Relaxed surfaces of MoHf3N4 (Pm-3m)

Miller indices refer to the conventional cell with roughly a = 4.5 Å. A slab's termination, or an adsorbate's site, needn't be the most stable one. Unless it was free, the lattice is the bulk crystal's, which may come from another functional.

A (100) slab (9 Hf, 3 Mo and 12 N atoms, net moment 3.4 μB), relaxed in r2SCAN with the first 8 atoms held:
24
Lattice="4.4931 0 0 0 4.4931 0 0 0 26.2241" pbc="T T F"
N 0 0 11.99
Hf 2.247 0 11.99
Hf 0 2.247 11.99
N 2.247 2.247 11.99
Mo 0 0 14.234
N 2.247 0 14.234
N 0 2.247 14.234
Hf 2.247 2.247 14.234
N 0 0 7.277
N 2.247 2.247 7.491
Hf 2.247 0 7.632
Hf 0 2.247 7.632
Mo 0 0 9.585
N 2.247 0 9.757
N 0 2.247 9.757
Hf 2.247 2.247 9.79
N 0 0 16.406
Hf 2.247 0 16.506
Hf 0 2.247 16.506
N 2.247 2.247 16.539
Mo 0 0 18.491
Hf 2.247 2.247 18.701
N 2.247 0 18.825
N 0 2.247 18.825

A (310) slab (24 Hf, 8 Mo and 32 N atoms, net moment 2.7 μB), relaxed in r2SCAN with the first 20 atoms held:
64
Lattice="4.4931 0 0 0 14.2073 0 0 0 26.3588" pbc="T T F"
N 0 2.128 11.76
Hf 2.247 2.128 11.76
N 0 9.232 11.76
Hf 2.247 9.232 11.76
Mo 0 7.1 12.469
N 2.247 7.1 12.469
Hf 0 14.204 12.469
N 2.247 14.204 12.469
N 0 4.969 13.179
Hf 2.247 4.969 13.179
N 0 12.073 13.179
Hf 2.247 12.073 13.179
Mo 0 2.838 13.889
N 2.247 2.838 13.889
Hf 0 9.941 13.889
N 2.247 9.941 13.889
N 0 0.706 14.599
Hf 2.247 0.706 14.599
N 0 7.81 14.599
Hf 2.247 7.81 14.599
N 0 0.56 7.57
Hf 2.247 0.651 7.694
N 2.247 12.81 8.233
N 2.247 5.563 8.324
Hf 0 12.764 8.412
Mo 0 5.465 8.59
N 0 10.59 8.698
N 0 3.501 8.784
Hf 2.247 3.582 8.88
Hf 2.247 10.708 9.063
Mo 0 1.664 9.452
N 2.247 8.595 9.638
N 2.247 1.318 9.656
Hf 0 8.679 9.702
Hf 2.247 6.495 10.234
N 0 6.52 10.349
N 0 13.618 10.335
Hf 2.247 13.44 10.438
Mo 0 11.423 10.917
N 2.247 4.256 11.04
Hf 0 4.256 11.083
N 2.247 11.31 11.095
Hf 0 5.697 15.328
N 2.247 5.694 15.317
N 2.247 12.778 15.291
Mo 0 12.719 15.436
N 0 3.466 15.955
Hf 2.247 3.551 15.977
N 0 10.517 16.052
Hf 2.247 10.521 16.078
Mo 0 8.226 16.705
N 2.247 8.473 16.728
Hf 0 1.356 16.841
N 2.247 1.449 16.836
Hf 2.247 13.419 17.286
Hf 2.247 6.397 17.393
N 0 13.523 17.602
N 0 6.487 17.716
Mo 0 4.428 17.846
Hf 0 11.442 17.914
N 2.247 11.436 18.042
N 2.247 4.335 18.159
N 0 2.34 18.804
Hf 2.247 2.447 18.755

A (210) slab (18 Hf, 6 Mo and 24 N atoms, net moment 6 μB), relaxed in r2SCAN with the first 16 atoms held:
48
Lattice="4.4931 0 0 0 10.0453 0 0 0 26.0447" pbc="T T F"
Hf 0 1 11.516
N 2.247 1 11.516
N 0 6.023 11.516
Hf 2.247 6.023 11.516
Mo 0 4.013 12.52
N 2.247 4.013 12.52
N 0 9.036 12.52
Hf 2.247 9.036 12.52
N 0 2.003 13.524
Hf 2.247 2.003 13.524
Hf 0 7.026 13.524
N 2.247 7.026 13.524
N 0 5.016 14.528
Hf 2.247 5.016 14.528
Mo 0 10.039 14.528
N 2.247 10.039 14.528
N 0 3.915 7.54
Hf 2.247 3.813 7.617
N 2.247 8.962 7.6
Hf 0 8.978 7.698
N 0 6.982 8.341
Mo 0 1.969 8.463
N 2.247 2.062 8.565
Hf 2.247 7.112 8.623
Hf 2.247 0.104 9.434
N 2.247 4.978 9.423
Hf 0 5.082 9.418
N 0 10.028 9.515
Mo 0 7.982 10.394
N 0 3.037 10.513
N 2.247 8.059 10.51
Hf 2.247 3.05 10.587
Hf 2.247 8.054 15.428
Hf 0 3.009 15.507
N 2.247 3.003 15.537
N 0 7.96 15.533
N 2.247 6.089 16.506
N 0 0.889 16.585
Hf 2.247 0.928 16.621
Mo 0 5.758 16.677
Hf 0 8.885 17.387
N 2.247 8.923 17.502
Hf 2.247 3.984 17.583
N 0 4.1 17.743
Mo 0 2.207 18.159
N 2.247 2.082 18.396
Hf 2.247 6.992 18.373
N 0 7.092 18.503
